Relaxed point defects in Sr3W2O9 (C2/c)

Each is one defect in a periodic cell, named by the atoms that it adds and removes. Nearby atoms may have rearranged, and its site needn't be the most stable one. Unless it was free, the lattice is the bulk crystal's, which may come from another functional.

N in place of one O atom (NO53Sr18W12, charge -1), loosely relaxed in r2SCAN:
84
Lattice="9.666 0 0.0319 4.833 8.3768 0.016 -3.1781 0 13.4064" pbc="T T T"
Sr 5.636 1.369 0.89
Sr 10.467 4.155 0.941
Sr 5.604 6.996 0.874
O 3.384 5.67 1.137
O 3.401 0.096 1.17
O 0.842 1.166 1.191
O 8.225 2.844 1.195
O 5.658 3.952 1.205
O 7.83 0.028 1.27
O 3.014 2.833 1.287
O 7.811 5.639 1.253
O 10.495 6.716 1.256
W 2.416 1.329 2.114
W 7.241 4.135 2.081
W 12.091 6.9 2.139
O 6.539 2.337 3.167
O 6.556 7.993 3.184
Sr 8.867 1.339 3.348
O 9.01 4.182 3.257
O 11.465 5.222 3.253
O 4.075 6.961 3.296
O 4.026 1.36 3.374
Sr 4.072 4.154 3.405
Sr 8.845 6.924 3.401
O 1.519 2.395 3.516
O 6.485 5.014 3.569
O 11.198 7.979 3.551
W 5.674 1.335 4.619
W 10.485 4.136 4.628
W 5.615 7.049 4.691
O 5.07 2.836 5.439
O 9.915 5.65 5.447
N 0.186 0.085 5.508
O 7.237 1.181 5.525
O 2.397 3.907 5.5
O 4.664 5.664 5.531
O 7.268 6.785 5.517
O 4.704 0.095 5.564
O 9.443 2.965 5.559
Sr 2.458 1.359 5.85
Sr 7.214 4.253 5.889
Sr 12.147 6.986 5.883
Sr -0.802 1.445 7.53
Sr 4.035 4.208 7.519
Sr 8.879 6.995 7.541
O 4.069 1.645 7.933
O 6.614 2.71 7.891
O 1.795 5.492 7.862
O 6.655 8.276 7.932
O 1.409 2.754 7.973
O 8.902 4.441 7.962
O 6.235 5.541 8.007
O 4.065 7.228 7.973
O 11.082 8.341 8.011
W 5.65 1.461 8.819
W 0.826 4.256 8.802
W 5.655 7.044 8.834
O 0.155 0.367 9.939
O 4.976 3.159 9.943
O 2.469 4.197 10.046
O 9.822 5.951 9.961
O 7.302 1.406 10.068
Sr 2.448 1.463 10.072
Sr 7.281 4.249 10.097
Sr 2.449 7.045 10.079
O 7.298 6.968 10.094
O 4.765 0.383 10.231
O -0.058 3.168 10.218
O 4.776 5.967 10.262
W -0.762 1.453 11.323
W 4.068 4.248 11.336
W 8.899 7.035 11.353
O 0.813 1.644 12.221
O 3.465 2.753 12.164
O 5.643 4.42 12.241
O 8.313 5.542 12.19
O 10.483 7.239 12.24
O 3.472 8.336 12.17
O 7.922 2.702 12.268
O 3.075 5.487 12.251
O 7.919 8.283 12.271
Sr 5.672 1.418 12.6
Sr 0.839 4.191 12.585
Sr 5.687 6.983 12.608

N in place of one O atom (NO53Sr18W12, charge +1), loosely relaxed in r2SCAN:
84
Lattice="9.666 0 0.0319 4.833 8.3768 0.016 -3.1781 0 13.4064" pbc="T T T"
O 1.096 1.576 0.612
Sr 5.704 6.967 0.804
Sr 5.712 1.375 0.852
Sr 10.491 4.248 0.951
O 5.709 3.997 1.194
O 7.983 5.629 1.234
O 10.561 6.875 1.204
O 8.059 0.059 1.276
O 3.43 0.179 1.313
O 3.179 2.896 1.337
O 8.24 2.904 1.295
O 3.426 5.728 1.281
W 7.272 4.195 2.103
W 12.131 7.013 2.13
W 2.495 1.447 2.204
O 1.303 0.058 2.954
O 6.157 0.1 3.238
O 1.245 2.791 3.172
O 6.124 5.712 3.165
O 11.225 5.486 3.31
O 6.421 2.754 3.376
Sr 4.077 4.212 3.391
Sr 8.94 6.949 3.355
Sr 8.803 1.415 3.453
O 3.704 1.548 3.617
O 8.591 4.382 3.569
O 3.697 7.131 3.621
W 10.466 4.176 4.643
W 5.61 6.996 4.554
W 5.692 1.381 4.687
O 7.255 6.929 5.298
O 0.249 0.131 5.426
O 2.402 3.956 5.425
O 7.263 1.167 5.53
O 4.803 5.711 5.534
O 4.756 0.085 5.554
O 5.031 2.844 5.562
O 9.536 2.9 5.556
O 9.857 5.627 5.573
Sr 7.305 4.225 5.914
Sr 2.472 1.371 5.984
Sr 12.108 6.914 5.957
Sr -0.791 1.372 7.557
Sr 4.154 4.172 7.64
Sr 8.932 6.939 7.651
O 4.117 1.556 7.932
O 6.654 2.629 7.943
O 1.848 5.327 7.911
O 4.13 7.146 7.87
O 6.711 8.194 7.921
O 8.937 4.311 7.991
O 6.354 5.518 7.958
O 11.183 8.274 8.021
O 1.387 2.602 8.086
W 5.677 1.369 8.849
W 5.676 7.003 8.824
W 0.848 4.152 8.87
O 0.146 0.133 9.958
O 4.945 2.951 9.993
Sr 7.241 4.203 10.015
O 9.808 5.809 9.957
O 4.736 0.144 10.131
Sr 2.473 1.348 10.123
O 4.697 5.665 10.054
Sr 2.493 6.969 10.106
O 7.211 1.328 10.229
O 2.344 4.035 10.187
O 7.224 6.835 10.186
O -0.231 3.024 10.332
W -0.752 1.368 11.401
W 4.114 4.186 11.354
W 8.935 6.901 11.364
O 0.94 1.463 12.167
O 3.5 2.703 12.225
O 5.716 4.348 12.198
O 8.359 5.411 12.228
O 10.532 7.097 12.217
O 3.568 8.132 12.155
O 3.159 5.427 12.258
O 8.06 8.214 12.288
Sr 5.584 1.312 12.439
Sr 0.928 4.089 12.587
Sr 5.76 7.001 12.562
N -1.633 2.167 12.835

N in place of one O atom (NO53Sr18W12, charge +3), loosely relaxed in r2SCAN:
84
Lattice="9.666 0 0.0319 4.833 8.3768 0.016 -3.1781 0 13.4064" pbc="T T T"
Sr 5.627 1.32 0.898
Sr 10.51 4.222 0.876
Sr 5.687 6.917 0.875
O 7.907 0.039 1.241
O 3.103 2.749 1.162
O 8.294 2.886 1.228
O 5.719 3.946 1.202
O 10.561 6.777 1.217
O 0.841 1.063 1.299
O 7.952 5.59 1.26
O 3.291 0 1.396
O 3.43 5.686 1.352
W 7.299 4.113 2.093
W 2.419 1.416 2.15
W 12.097 6.985 2.178
O 6.191 0.041 3.248
O 1.393 2.898 3.169
O 6.167 5.643 3.216
Sr 8.878 1.404 3.339
O 6.519 2.733 3.38
Sr 4.034 4.134 3.375
Sr 8.918 6.921 3.413
O 3.845 1.558 3.497
O 8.686 4.323 3.526
O 11.322 5.605 3.461
O 3.879 7.28 3.615
O 1.487 0.125 3.772
W 5.684 6.834 4.59
W 5.697 1.335 4.653
W 10.467 4.133 4.657
O 7.279 6.561 5.408
O 4.762 0.029 5.515
O 7.277 1.138 5.508
O 5.01 2.78 5.536
O 9.637 2.754 5.517
O 2.399 3.969 5.467
O 4.659 5.598 5.459
O 9.817 5.538 5.607
Sr 2.541 1.478 5.78
Sr 12.012 6.864 5.82
Sr 7.313 4.077 5.884
N 5.262 7.974 6.47
O 4.337 7.361 7.383
O 6.392 8.161 7.353
Sr 4.108 4.107 7.509
Sr 8.854 6.919 7.496
Sr -0.829 1.542 7.661
O 6.503 2.656 7.914
O 4.018 1.339 7.974
O 1.557 2.739 8.007
O 8.962 4.3 7.962
O 1.91 5.454 7.967
O 6.278 5.518 7.994
O 11.148 8.254 8.039
W 5.623 1.329 8.819
W 0.896 4.202 8.816
W 5.686 6.976 8.91
O 0.097 0.253 9.777
O 7.27 7.197 9.794
O 4.776 3.137 9.87
O 9.708 5.988 9.884
Sr 7.274 4.102 10.028
O 4.603 5.94 9.955
O 7.281 1.422 10.079
Sr 2.476 1.457 10.162
O -0.091 3.032 10.168
Sr 2.369 7.033 10.162
O 4.862 0.342 10.342
O 2.279 4.163 10.267
W -0.784 1.453 11.302
W 4.044 4.149 11.355
W 8.964 6.989 11.364
O 5.681 4.467 12.064
O 8.247 5.504 12.089
O 3.45 8.31 12.127
O 0.821 1.513 12.169
O 3.189 5.514 12.232
O 7.862 8.202 12.173
O 3.524 2.701 12.269
O 7.964 2.663 12.315
O 10.475 7.063 12.319
Sr 0.883 4.154 12.593
Sr 5.755 1.332 12.671
Sr 5.633 6.991 12.707

N in place of one O atom (NO53Sr18W12, atomic moments summing to 0.7 μB), loosely relaxed in r2SCAN:
84
Lattice="9.666 0 0.0319 4.833 8.3768 0.016 -3.1781 0 13.4064" pbc="T T T"
Sr 5.675 1.373 0.861
Sr 10.472 4.146 0.881
Sr 5.619 7 0.876
O 3.462 0.075 1.22
O 0.846 1.252 1.243
O 3.102 2.819 1.173
O 8.202 2.884 1.206
O 5.663 3.972 1.207
O 3.399 5.665 1.199
O 10.51 6.698 1.217
O 7.873 0.018 1.264
O 7.829 5.637 1.272
W 2.478 1.383 2.069
W 7.221 4.149 2.106
W 12.069 6.902 2.135
O 6.538 2.49 3.247
O 6.529 7.989 3.191
O 8.931 4.21 3.34
Sr 8.821 1.307 3.353
O 3.937 1.473 3.438
N 1.513 2.549 3.438
Sr 4.026 4.169 3.397
O 11.426 5.403 3.362
Sr 8.871 6.93 3.374
O 4.01 7.035 3.388
O 11.115 8.159 3.43
O 6.37 5.234 3.524
W 5.675 1.349 4.639
W 5.661 6.969 4.623
W 10.429 4.121 4.668
O 0.243 0.088 5.441
O 7.247 1.132 5.516
O 5.078 2.845 5.484
O 2.384 3.867 5.47
O 4.68 5.698 5.536
O 9.855 5.651 5.501
O 7.234 6.793 5.527
O 4.696 0.104 5.556
O 9.431 2.938 5.618
Sr 12.081 6.929 5.846
Sr 2.47 1.346 5.907
Sr 7.23 4.227 5.914
Sr -0.806 1.392 7.563
Sr 4.045 4.187 7.566
Sr 8.901 6.975 7.594
O 4.079 1.62 7.942
O 6.631 2.684 7.89
O 1.808 5.455 7.852
O 4.083 7.201 7.928
O 6.645 8.26 7.905
O 1.414 2.721 7.971
O 8.907 4.421 7.975
O 6.252 5.519 7.984
O 11.095 8.319 8
W 5.666 1.436 8.821
W 0.835 4.225 8.802
W 5.661 7.017 8.819
O 0.152 0.315 9.939
O 4.996 3.123 9.953
O 2.484 4.17 10.047
O 9.843 5.92 9.964
Sr 2.456 1.431 10.078
O 7.324 1.374 10.058
Sr 7.295 4.226 10.093
O 7.321 6.948 10.066
Sr 2.464 7.025 10.078
O 4.789 0.349 10.229
O -0.043 3.134 10.217
O 4.788 5.923 10.226
W -0.753 1.432 11.32
W 4.084 4.229 11.335
W 8.913 7.009 11.35
O 0.829 1.606 12.206
O 3.477 2.74 12.176
O 5.658 4.409 12.24
O 3.106 5.482 12.244
O 8.325 5.517 12.189
O 10.491 7.204 12.245
O 3.467 8.333 12.198
O 7.927 2.683 12.256
O 7.933 8.263 12.26
Sr 0.872 4.192 12.548
Sr 5.681 1.393 12.582
Sr 5.684 6.98 12.601

N in place of one O atom (NO53Sr18W12, charge +2, atomic moments summing to 0.7 μB), loosely relaxed in r2SCAN:
84
Lattice="9.666 0 0.0319 4.833 8.3768 0.016 -3.1781 0 13.4064" pbc="T T T"
Sr 5.697 6.944 0.832
Sr 5.653 1.366 0.91
Sr 10.553 4.217 0.871
O 7.909 0.06 1.235
O 3.14 2.754 1.185
O 8.305 2.919 1.196
O 5.725 3.981 1.17
O 7.961 5.612 1.216
O 10.552 6.769 1.213
O 0.859 1.102 1.265
O 3.444 5.711 1.324
O 3.319 0.017 1.405
W 7.306 4.153 2.069
W 2.424 1.414 2.16
W 12.092 6.996 2.152
O 1.37 2.91 3.144
O 6.206 5.623 3.208
Sr 8.864 1.435 3.306
O 6.497 2.679 3.285
O 11.034 8.372 3.279
Sr 4.056 4.134 3.36
O 11.366 5.582 3.449
Sr 8.918 6.931 3.432
O 3.83 1.563 3.539
O 8.672 4.325 3.507
O 3.907 7.26 3.555
O 1.476 0.141 3.692
W 5.696 1.37 4.644
W 5.654 6.863 4.556
W 10.506 4.118 4.651
O 4.702 5.569 5.44
O 4.782 0.055 5.527
O 7.293 1.161 5.467
O 5.104 2.836 5.527
O 9.621 2.774 5.504
O 2.415 3.911 5.468
O 7.228 6.724 5.474
O 9.829 5.553 5.561
Sr 12.048 6.911 5.773
Sr 2.464 1.323 5.914
Sr 7.34 4.167 5.894
N 5.001 8.04 6.175
O 4.454 7.432 7.251
Sr 4.148 4.15 7.528
Sr 8.973 6.952 7.561
Sr -0.774 1.551 7.68
O 4.142 1.514 7.861
O 8.968 4.325 7.927
O 1.882 5.47 7.927
O 6.635 2.675 7.959
O 1.565 2.755 7.972
O 6.371 5.575 7.967
O 11.261 8.316 8.014
O 6.817 8.235 8.088
W 5.674 1.372 8.809
W 0.895 4.222 8.794
W 5.786 7.001 8.936
O -0.108 0.095 9.801
O 4.471 5.729 9.767
O 4.803 3.026 9.891
O 9.682 5.827 9.945
O -0.204 2.831 10.01
O 4.643 0.101 10.065
Sr 2.492 1.458 10.09
Sr 7.312 4.156 10.056
Sr 2.413 7.047 10.14
O 7.052 1.351 10.273
O 2.178 4.09 10.263
O 6.983 6.8 10.321
W -0.788 1.431 11.306
W 4.074 4.229 11.267
W 8.962 6.986 11.393
O 5.689 4.502 12.03
O 0.84 1.491 12.118
O 3.51 2.786 12.207
O 3.178 5.539 12.178
O 8.378 5.494 12.24
O 3.468 8.31 12.193
O 8.007 2.679 12.316
O 10.529 7.171 12.252
O 7.979 8.26 12.25
Sr 5.715 1.384 12.622
Sr 0.932 4.146 12.589
Sr 5.689 7.023 12.668

One interstitial H atom (HO54Sr18W12, charge +1), loosely relaxed in r2SCAN:
85
Lattice="9.666 0 0.0319 4.833 8.3768 0.016 -3.1781 0 13.4064" pbc="T T T"
Sr 5.607 1.376 0.859
Sr 5.656 6.936 0.869
Sr 10.39 4.291 1.015
O 3.372 0.092 1.181
O 7.843 0.078 1.243
O 0.821 1.081 1.221
O 2.932 2.811 1.167
O 8.229 2.897 1.223
O 5.662 3.947 1.196
O 3.379 5.706 1.188
O 10.499 6.801 1.245
O 7.878 5.612 1.255
W 2.39 1.313 2.125
W 7.227 4.139 2.112
W 12.094 6.98 2.124
O 4.029 1.488 3.334
O 6.564 2.549 3.286
Sr 4.005 4.144 3.329
O 11.376 5.323 3.279
O 6.606 8.142 3.326
Sr 8.856 1.362 3.382
O 1.474 2.549 3.417
O 8.834 4.263 3.406
O 6.281 5.355 3.415
Sr 8.877 6.938 3.391
O 4.019 7.06 3.362
O 11.16 8.135 3.484
W 5.649 1.368 4.631
W 5.648 6.916 4.637
W 10.483 4.161 4.651
O 0.202 0.038 5.456
O 4.656 0.121 5.53
O 7.22 1.178 5.53
O 5.039 2.851 5.479
O 2.4 3.952 5.491
O 9.893 5.649 5.504
O 4.658 5.688 5.545
O 7.222 6.708 5.522
O 9.521 2.897 5.563
Sr 2.414 1.376 5.827
Sr 7.274 4.152 5.866
Sr 12.108 6.979 5.881
Sr -0.774 1.373 7.486
Sr 4.007 4.181 7.538
Sr 8.907 6.999 7.573
O 4.102 1.588 7.907
O 6.681 2.672 7.922
O 8.907 4.424 7.947
O 1.78 5.481 7.866
O 6.259 5.471 7.946
O 4.09 7.166 7.939
O 6.632 8.243 7.853
O 1.421 2.732 7.989
O 11.169 8.348 8.065
W 5.655 1.462 8.826
W 0.816 4.239 8.799
W 5.698 6.963 8.77
O 0.15 0.388 9.848
O 4.946 3.16 9.886
O 9.815 5.912 9.975
O 7.331 6.98 10.017
Sr 2.496 1.442 10.054
O 2.458 4.195 10.062
Sr 7.287 4.242 10.079
Sr 2.453 6.969 10.063
O 4.809 0.374 10.238
O 7.28 1.529 10.225
O -0.089 3.151 10.227
O 4.83 5.967 10.238
W -0.696 1.366 11.189
W 4.084 4.217 11.329
W 8.905 7.028 11.351
O 3.539 8.295 12.102
O 0.811 1.636 12.181
O 3.483 2.73 12.158
O 5.673 4.359 12.209
O 3.129 5.483 12.242
O 8.277 5.558 12.195
O 10.486 7.2 12.247
O 7.906 8.283 12.229
O 8.016 2.66 12.468
Sr 0.864 4.246 12.522
Sr 5.715 1.412 12.605
Sr 5.704 6.939 12.601
H -1.091 2.566 13.263

One interstitial H atom (HO54Sr18W12, charge -1), loosely relaxed in r2SCAN:
85
Lattice="9.666 0 0.0319 4.833 8.3768 0.016 -3.1781 0 13.4064" pbc="T T T"
Sr 10.496 4.148 0.823
Sr 5.624 1.385 0.947
Sr 5.604 6.951 0.856
O 7.833 0.054 1.226
O 3.086 2.82 1.227
O 5.661 3.95 1.192
O 3.357 5.67 1.245
O 10.492 6.667 1.237
O 3.435 0.084 1.269
O 0.83 1.134 1.258
O 8.253 2.932 1.269
O 7.794 5.659 1.277
W 2.424 1.359 2.119
W 7.21 4.181 2.147
W 12.061 6.955 2.157
O 1.291 3.194 3.025
O 6.508 7.671 3.078
Sr 8.859 1.394 3.331
O 6.531 2.522 3.267
O 10.993 8.316 3.299
Sr 3.935 4.148 3.368
Sr 8.882 6.93 3.394
O 3.898 7.164 3.416
O 3.888 1.54 3.483
O 8.659 4.377 3.524
O 6.159 5.183 3.501
O 11.393 5.675 3.546
H 1.642 1.258 3.643
W 5.661 1.356 4.614
W 10.455 4.148 4.621
W 5.657 6.909 4.594
O 0.32 0.082 5.392
O 4.706 0.082 5.545
O 7.247 1.109 5.483
O 5.076 2.843 5.501
O 9.538 2.826 5.489
O 2.368 3.85 5.461
O 4.58 5.693 5.504
O 7.217 6.711 5.514
O 9.811 5.604 5.562
Sr 7.284 4.173 5.806
Sr 12.047 6.923 5.807
Sr 2.5 1.351 5.927
Sr -0.775 1.357 7.478
Sr 4.06 4.191 7.507
Sr 8.893 6.926 7.564
O 6.661 2.644 7.873
O 1.815 5.429 7.856
O 4.091 7.189 7.915
O 6.658 8.238 7.896
O 4.086 1.626 7.952
O 1.414 2.689 7.968
O 8.914 4.36 7.964
O 6.256 5.498 7.971
O 11.08 8.29 7.998
W 5.681 1.421 8.814
W 0.841 4.196 8.798
W 5.667 6.995 8.808
O 0.158 0.321 9.912
O 5.025 3.118 9.946
O 9.841 5.909 9.935
O 2.508 4.135 10.024
O 7.326 1.345 10.053
Sr 2.466 1.412 10.072
Sr 7.311 4.208 10.084
O 7.328 6.927 10.051
Sr 2.461 7.002 10.06
O 4.787 0.337 10.23
O -0.023 3.131 10.236
O 4.79 5.927 10.219
W -0.746 1.401 11.311
W 4.088 4.207 11.323
W 8.916 6.998 11.337
O 0.831 1.573 12.206
O 7.92 2.647 12.243
O 3.498 2.717 12.17
O 5.66 4.419 12.226
O 3.087 5.453 12.216
O 8.35 5.491 12.169
O 10.496 7.192 12.23
O 3.491 8.291 12.177
O 7.924 8.231 12.255
Sr 5.668 1.375 12.635
Sr 0.869 4.142 12.605
Sr 5.684 6.979 12.654

One interstitial H atom (HO54Sr18W12, atomic moments summing to 0.9 μB), loosely relaxed in r2SCAN:
85
Lattice="9.666 0 0.0319 4.833 8.3768 0.016 -3.1781 0 13.4064" pbc="T T T"
Sr 5.714 1.383 0.86
Sr 10.499 4.15 0.862
Sr 5.608 6.942 0.863
O 3.494 0.057 1.118
O 7.895 0.031 1.188
O 0.876 1.152 1.174
O 3.056 2.823 1.183
O 5.681 3.956 1.203
O 3.376 5.64 1.244
O 7.841 5.673 1.209
O 10.518 6.686 1.25
O 8.259 2.903 1.26
W 2.508 1.279 1.993
W 7.253 4.187 2.101
W 12.098 6.959 2.13
O 4.003 1.554 3.337
O 1.445 2.612 3.307
O 9.002 4.435 3.318
Sr 8.89 7.011 3.344
O 4.087 7.149 3.32
O 6.656 8.22 3.295
O 11.133 8.339 3.309
Sr 8.849 1.37 3.361
O 6.637 2.729 3.394
Sr 4.094 4.222 3.353
O 6.349 5.445 3.402
O 11.475 5.578 3.524
H 2.108 2.721 3.998
W 5.664 1.392 4.609
W 5.668 6.991 4.604
W 10.362 4.317 4.695
O 2.347 3.765 5.346
O 0.236 0.112 5.449
O 4.717 0.09 5.5
O 7.245 1.152 5.503
O 5.006 2.847 5.5
O 9.389 3 5.509
O 4.671 5.721 5.499
O 7.239 6.787 5.526
O 9.843 5.719 5.661
Sr 7.167 4.208 5.885
Sr 12.112 7.021 5.893
Sr 2.511 1.245 5.973
Sr -0.784 1.422 7.5
Sr 4.011 4.136 7.527
Sr 8.9 6.969 7.68
O 4.089 1.575 7.948
O 1.434 2.699 7.929
O 6.64 2.652 7.88
O 1.828 5.424 7.857
O 4.082 7.203 7.917
O 6.662 8.221 7.93
O 8.914 4.379 7.962
O 6.219 5.477 7.965
O 11.111 8.29 7.988
W 5.689 1.409 8.82
W 0.841 4.19 8.792
W 5.646 6.976 8.813
O 0.178 0.249 9.958
O 5.019 3.04 9.97
O 2.51 4.084 10.024
O 9.868 5.829 9.983
O 7.341 6.865 10.047
O 7.319 1.314 10.059
Sr 2.465 1.393 10.069
Sr 7.304 4.188 10.091
Sr 2.464 6.992 10.075
O 4.778 0.249 10.189
O -0.035 3.054 10.173
O 4.778 5.872 10.208
W -0.732 1.391 11.313
W 4.08 4.176 11.329
W 8.917 6.977 11.347
O 0.841 1.589 12.206
O 3.493 2.69 12.189
O 7.945 2.653 12.232
O 5.663 4.369 12.22
O 3.088 5.426 12.219
O 8.323 5.485 12.196
O 10.497 7.165 12.24
O 7.926 8.222 12.244
O 3.485 8.29 12.184
Sr 5.717 1.369 12.578
Sr 0.853 4.157 12.566
Sr 5.702 6.923 12.564

One interstitial He atom (HeO54Sr18W12), relaxed in r2SCAN with the lattice free:
85
Lattice="-9.6909 -0.0183 -0.0186 -4.8296 8.4144 0.0131 -6.4543 16.7983 -13.4179" pbc="T T T"
Sr -10.469 18.186 -12.644
Sr -20.242 23.826 -12.625
Sr -15.317 20.925 -12.533
O -12.72 22.48 -12.269
O -12.697 16.896 -12.242
O -15.279 17.945 -12.224
O -17.628 19.647 -12.246
O -10.454 20.811 -12.23
O -18.003 22.47 -12.212
O -15.307 23.486 -12.226
O -8.291 16.773 -12.147
O -13.067 19.615 -12.128
W -18.571 20.986 -11.405
W -8.918 15.26 -11.337
W -13.685 18.13 -11.318
O -9.76 18.979 -10.365
O -14.46 16.289 -10.298
O -9.468 13.6 -10.225
Sr -16.963 18.08 -10.207
O -16.739 20.993 -10.246
Sr -12.115 15.322 -10.052
O -7.207 15.333 -10.069
Sr -12.038 20.93 -10.025
O -14.467 13.392 -9.871
O -9.778 16.291 -9.913
O -12.248 18.091 -9.942
O -14.653 19.159 -9.935
He -13.27 11.421 -8.965
W -10.501 12.5 -8.861
W -15.346 15.396 -8.831
W -10.449 18.098 -8.81
O -6.154 11.194 -7.999
O -8.875 12.332 -7.991
O -11.097 13.997 -8.041
O -13.747 15.215 -7.953
O -15.92 16.872 -8.017
O -8.866 17.858 -7.965
O -11.422 11.301 -7.868
O -6.533 14.08 -7.886
O -11.416 16.838 -7.874
Sr -8.839 9.789 -7.608
Sr -8.899 15.319 -7.618
Sr -13.811 12.786 -7.342
Sr -12.137 9.794 -5.938
Sr -7.33 12.628 -5.871
Sr -12.079 15.487 -5.844
O -9.551 8.318 -5.552
O -9.547 13.942 -5.554
O -12.102 7.245 -5.525
O -7.234 10.083 -5.509
O -14.347 11.119 -5.524
O -12.101 12.927 -5.474
O -5.053 8.408 -5.416
O -9.929 11.201 -5.448
O -14.789 13.98 -5.39
W -10.535 7.084 -4.616
W -5.661 9.892 -4.603
W -10.51 12.687 -4.617
O -11.251 8.855 -3.556
O -6.375 6.07 -3.532
O -6.388 11.693 -3.538
Sr -8.898 4.267 -3.354
O -4.057 4.269 -3.385
O -8.89 7.071 -3.365
Sr -4.048 7.083 -3.35
Sr -8.897 9.88 -3.373
O -13.767 9.867 -3.311
O -11.402 6.067 -3.176
O -6.568 8.876 -3.199
O -11.396 11.662 -3.197
W -2.425 4.281 -2.108
W -7.266 7.077 -2.108
W -12.106 9.872 -2.101
O -5.681 1.651 -1.263
O -3.019 2.782 -1.299
O -7.846 5.583 -1.288
O -12.676 8.376 -1.275
O -8.219 2.716 -1.173
O -10.539 4.434 -1.234
O -3.418 5.52 -1.194
O -5.678 7.3 -1.241
O -8.239 8.327 -1.185
Sr -0.802 1.433 -0.861
Sr -5.658 4.215 -0.861
Sr -10.475 7.009 -0.842

One interstitial Fe atom (FeO54Sr18W12, net moment 2 μB), relaxed in r2SCAN with the lattice free:
85
Lattice="9.7049 -0.018 0.0282 -4.8369 -8.38 -0.0207 -6.4777 -16.7765 -13.6002" pbc="T T T"
Sr -0.825 -20.986 -12.86
Sr -5.684 -23.791 -12.753
Sr -5.665 -18.202 -12.772
O -3.075 -22.255 -12.401
O -5.668 -21.244 -12.382
O -7.92 -19.444 -12.407
O -0.788 -18.428 -12.392
O -3.087 -16.702 -12.408
O -5.654 -15.672 -12.416
O -8.35 -22.334 -12.305
O -3.469 -19.542 -12.325
O 1.369 -16.718 -12.307
W -4.081 -21.02 -11.493
W 0.782 -18.208 -11.491
W -4.088 -15.479 -11.492
O 0.021 -20.022 -10.48
O -4.815 -17.165 -10.381
O 0.013 -14.395 -10.37
O -7.406 -18.179 -10.168
Sr -2.46 -18.235 -10.168
Sr 2.353 -15.497 -10.193
O -2.519 -15.416 -10.161
Sr -2.449 -12.666 -10.193
O -5.063 -19.902 -10.128
O -0.164 -17.179 -10.09
O -5.064 -14.401 -10.123
O 2.221 -12.597 -10.127
W 3.997 -12.752 -9.21
W -5.679 -18.253 -8.956
W -0.834 -15.441 -8.935
O -6.269 -16.75 -8.129
O 0.756 -15.649 -8.073
O -1.399 -13.951 -8.088
O -4.099 -12.897 -8.096
O 3.445 -11.187 -8.111
O -1.792 -16.695 -7.997
O -1.806 -11.104 -7.987
O 0.737 -10.037 -8.049
O 3.033 -13.901 -7.949
Sr -4.041 -15.432 -7.677
Sr 5.649 -9.798 -7.667
Sr 0.802 -12.594 -7.641
Fe 4.042 -12.599 -6.783
Sr -2.425 -12.592 -5.957
Sr -7.272 -15.384 -5.931
Sr 2.415 -9.752 -5.922
O 0.181 -14.081 -5.611
O -4.654 -11.283 -5.649
O 0.167 -8.49 -5.602
O -2.361 -15.149 -5.549
O -5.068 -13.998 -5.488
O 2.473 -12.287 -5.504
O -0.226 -11.234 -5.511
O -2.381 -9.534 -5.526
O 4.644 -8.436 -5.47
W -0.791 -9.744 -4.663
W 4.055 -6.932 -4.643
W -5.622 -12.434 -4.388
O -3.848 -12.589 -3.469
O 3.438 -10.785 -3.476
O -1.461 -8.006 -3.508
O 3.437 -5.283 -3.471
Sr 0.824 -12.519 -3.406
O 0.894 -9.77 -3.438
Sr -3.979 -9.689 -3.406
O 5.78 -7.007 -3.431
Sr 0.835 -6.95 -3.431
O -1.638 -10.79 -3.23
O 3.19 -8.02 -3.218
O -1.648 -5.164 -3.119
W 2.462 -9.707 -2.107
W -2.407 -6.976 -2.108
W 2.456 -4.165 -2.105
O -2.994 -8.467 -1.293
O 1.845 -5.643 -1.273
O 6.724 -2.851 -1.293
O 4.029 -9.514 -1.183
O 1.461 -8.483 -1.191
O -0.837 -6.757 -1.206
O 6.295 -5.742 -1.191
O 4.043 -3.941 -1.218
O 1.451 -2.93 -1.197
Sr 4.04 -6.984 -0.827
Sr 4.058 -1.394 -0.845
Sr -0.8 -4.199 -0.739
